Relaxed structures: Fm-3m TiN(100) on Pa-3 RuSe2(100)

4 cells of TiN(100) on 1 of RuSe2(100), with [01-1] along [010]; the film is strained by −0.5% and −0.5% in the plane and +0.4% along its normal. The learned potential PET-MAD placed the film on the substrate, for up to three pairs of terminations. DFT then relaxed up to 6 Å on each side of the interface, with the rest of the substrate held and the rest of the film rigid, and the same atoms of each slab alone.

The interface (24 N, 16 Ru, 32 Se and 24 Ti atoms), relaxed in r2SCAN+rVV10:
96
Lattice="5.9569 0 0 0 5.9569 0 0 0 50.4" pbc="T T F"
Se 5.226 0.703 7.469
Se 3.707 3.687 7.467
Ru 5.888 2.888 8.289
Ru 3.046 5.866 8.291
Se 2.259 2.216 8.799
Se 0.719 5.192 8.801
Se 5.238 2.257 10.436
Se 3.7 5.235 10.436
Ru 0.002 0.006 11.13
Ru 2.982 2.984 11.129
Se 2.253 0.734 11.848
Se 0.727 3.71 11.846
Se 5.243 0.714 13.401
Se 3.692 3.692 13.401
Ru 2.978 0 14.115
Ru 0 2.978 14.115
Se 2.264 2.264 14.828
Se 0.714 5.243 14.828
Se 5.243 2.264 16.379
Se 3.692 5.243 16.379
Ru 0 0 17.093
Ru 2.978 2.978 17.093
Se 2.264 0.714 17.807
Se 0.714 3.692 17.807
Se 5.243 0.714 19.358
Se 3.692 3.692 19.358
Ru 2.978 0 20.071
Ru 0 2.978 20.071
Se 2.264 2.264 20.785
Se 0.714 5.243 20.785
Se 5.243 2.264 22.336
Se 3.692 5.243 22.336
Ru 0 0 23.05
Ru 2.978 2.978 23.05
Se 2.264 0.714 23.764
Se 0.714 3.692 23.764
Se 5.247 0.734 25.318
Se 3.688 3.712 25.318
Ru 2.984 0.02 26.015
Ru 5.951 2.999 26.015
Se 2.252 2.281 26.689
Se 0.725 5.26 26.69
Se 5.215 2.4 28.386
Se 3.718 5.378 28.386
Ru 0.011 0.193 29.171
Ru 2.965 3.171 29.171
Se 2.28 0.898 29.678
Se 0.696 3.876 29.678
Ti 5.89 0.401 31.531
Ti 3.042 3.379 31.531
Ti 2.942 0.415 32.149
N 1.471 1.919 32.145
N 4.476 1.904 32.056
Ti 0.032 3.393 32.149
N 1.503 4.898 32.145
N 4.455 4.882 32.056
N 2.975 0.419 34.193
Ti 1.488 1.903 34.184
Ti 4.474 1.912 34.178
N 5.956 3.397 34.193
Ti 1.486 4.881 34.184
Ti 4.457 4.89 34.178
N 5.948 0.418 34.255
N 2.983 3.397 34.255
Ti 2.977 0.421 36.266
N 4.465 1.909 36.345
Ti 5.954 3.4 36.266
N 4.467 4.887 36.345
Ti 5.954 0.419 36.357
N 1.487 1.91 36.351
Ti 2.977 3.397 36.357
N 1.487 4.888 36.351
N 2.978 0.419 38.448
N 5.956 0.419 38.448
N 2.978 3.398 38.448
N 5.956 3.398 38.448
Ti 1.487 1.909 38.478
Ti 4.465 1.909 38.478
Ti 1.487 4.888 38.478
Ti 4.465 4.888 38.478
Ti 2.976 0.418 40.562
Ti 5.955 0.418 40.562
N 1.489 1.908 40.582
N 4.467 1.908 40.582
Ti 2.976 3.397 40.562
Ti 5.955 3.397 40.562
N 1.489 4.886 40.582
N 4.467 4.886 40.582
Ti 1.489 1.907 42.568
Ti 4.468 1.907 42.568
Ti 1.489 4.886 42.568
Ti 4.468 4.886 42.568
N 0.001 0.42 42.755
N 2.979 0.42 42.755
N 0.001 3.398 42.755
N 2.979 3.398 42.755

The strained slab of Fm-3m TiN(100) alone (24 N and 24 Ti atoms), relaxed in r2SCAN+rVV10:
48
Lattice="5.9569 0 0 0 5.9569 0 0 0 24" pbc="T T F"
N 1.492 1.98 6.666
N 4.47 1.98 6.666
N 1.492 4.959 6.666
N 4.47 4.958 6.666
Ti 0.003 0.491 6.841
Ti 2.981 0.491 6.84
Ti 0.003 3.469 6.84
Ti 2.981 3.469 6.84
N 0.003 0.491 8.817
N 2.981 0.491 8.817
N 0.003 3.469 8.817
N 2.981 3.469 8.817
Ti 1.492 1.98 8.855
Ti 4.47 1.98 8.855
Ti 1.492 4.959 8.855
Ti 4.471 4.959 8.855
Ti 0.003 0.491 10.91
Ti 2.982 0.491 10.91
Ti 0.003 3.469 10.91
Ti 2.981 3.469 10.91
N 1.492 1.98 10.969
N 4.471 1.98 10.969
N 1.492 4.959 10.969
N 4.471 4.959 10.969
N 0.004 0.491 13.046
N 2.982 0.491 13.046
N 0.004 3.469 13.046
N 2.982 3.469 13.046
Ti 1.491 1.981 13.076
Ti 4.47 1.981 13.076
Ti 1.491 4.96 13.076
Ti 4.47 4.96 13.076
Ti 0.002 0.49 15.159
Ti 2.981 0.49 15.159
N 1.494 1.98 15.179
N 4.472 1.98 15.179
Ti 0.002 3.469 15.159
Ti 2.981 3.469 15.159
N 1.494 4.958 15.179
N 4.472 4.958 15.179
Ti 1.494 1.979 17.165
Ti 4.472 1.979 17.165
Ti 1.494 4.957 17.165
Ti 4.472 4.957 17.165
N 0.006 0.492 17.353
N 2.984 0.492 17.353
N 0.006 3.47 17.353
N 2.984 3.47 17.353
